Relaxed surfaces of DyH3C3O6 (R3m)

Miller indices refer to the conventional cell with roughly a = 10.3 Å, c = 3.9 Å. A slab's termination, or an adsorbate's site, needn't be the most stable one. Unless it was free, the lattice is the bulk crystal's, which may come from another functional.

A (11-20) slab (6 C, 2 Dy, 6 H and 12 O atoms), relaxed in r2SCAN+rVV10:
26
Lattice="3.9377 0 0 1.3126 5.9448 0 0 0 26.733" pbc="T T F"
H 4.333 3.328 7.521
C 0.944 3.381 8.471
O 2.027 2.764 8.597
O 4.393 4.067 9.424
H 3.165 0.237 10.472
C 0.241 0.599 10.668
O 4.34 1.854 10.732
Dy 2.427 3.406 10.824
O 2.477 5.712 10.828
O 4.407 4.109 12.086
O 2.477 2.19 12.816
C 4.197 4.717 13.178
H 0.526 1.88 13.255
H 3.151 4.853 13.478
C 1.572 1.745 13.555
O 1.164 5.163 13.917
O 1.782 1.136 14.647
Dy 3.739 0.434 15.909
O 3.789 2.739 15.905
O 3.027 4.826 16.001
C 2.866 3.571 16.065
H 1.852 3.209 16.261
O 1.768 1.095 17.309
O 4.652 5.736 18.136
C 2.256 0.409 18.262
H 1.708 0.355 19.212

A (11-20) slab (9 C, 3 Dy, 9 H and 18 O atoms), relaxed in r2SCAN+rVV10 with the first 19 atoms held:
39
Lattice="3.9377 0 0 1.3126 5.9448 0 0 0 31.8813" pbc="T T F"
O 2.692 1.803 12.818
C 4.408 4.344 13.168
H 0.736 1.537 13.279
H 3.362 4.509 13.454
C 1.783 1.372 13.565
O 1.379 4.775 13.915
O 1.987 0.747 14.647
Dy 3.934 0 15.941
O 4.004 2.339 15.941
H 2.049 2.871 15.941
C 3.095 3.201 15.941
O 3.299 4.451 15.941
O 1.987 0.747 17.235
O 1.379 4.775 17.967
C 1.783 1.372 18.317
H 3.362 4.509 18.427
H 0.736 1.537 18.603
C 4.408 4.344 18.713
O 2.692 1.803 19.063
H 4.55 2.961 7.52
C 1.158 3.005 8.472
O 2.24 2.385 8.595
O 4.606 3.684 9.429
H 4.689 5.794 10.495
C 0.455 0.212 10.682
O 0.618 1.467 10.735
Dy 2.639 3.018 10.826
O 2.691 5.324 10.84
O 4.618 3.722 12.085
O 4.618 3.722 19.796
O 2.691 5.324 21.041
O 0.618 1.467 21.147
Dy 2.639 3.018 21.055
C 0.455 0.212 21.2
H 4.689 5.794 21.386
O 4.606 3.684 22.452
O 2.24 2.385 23.286
C 1.158 3.005 23.409
H 4.55 2.961 24.361
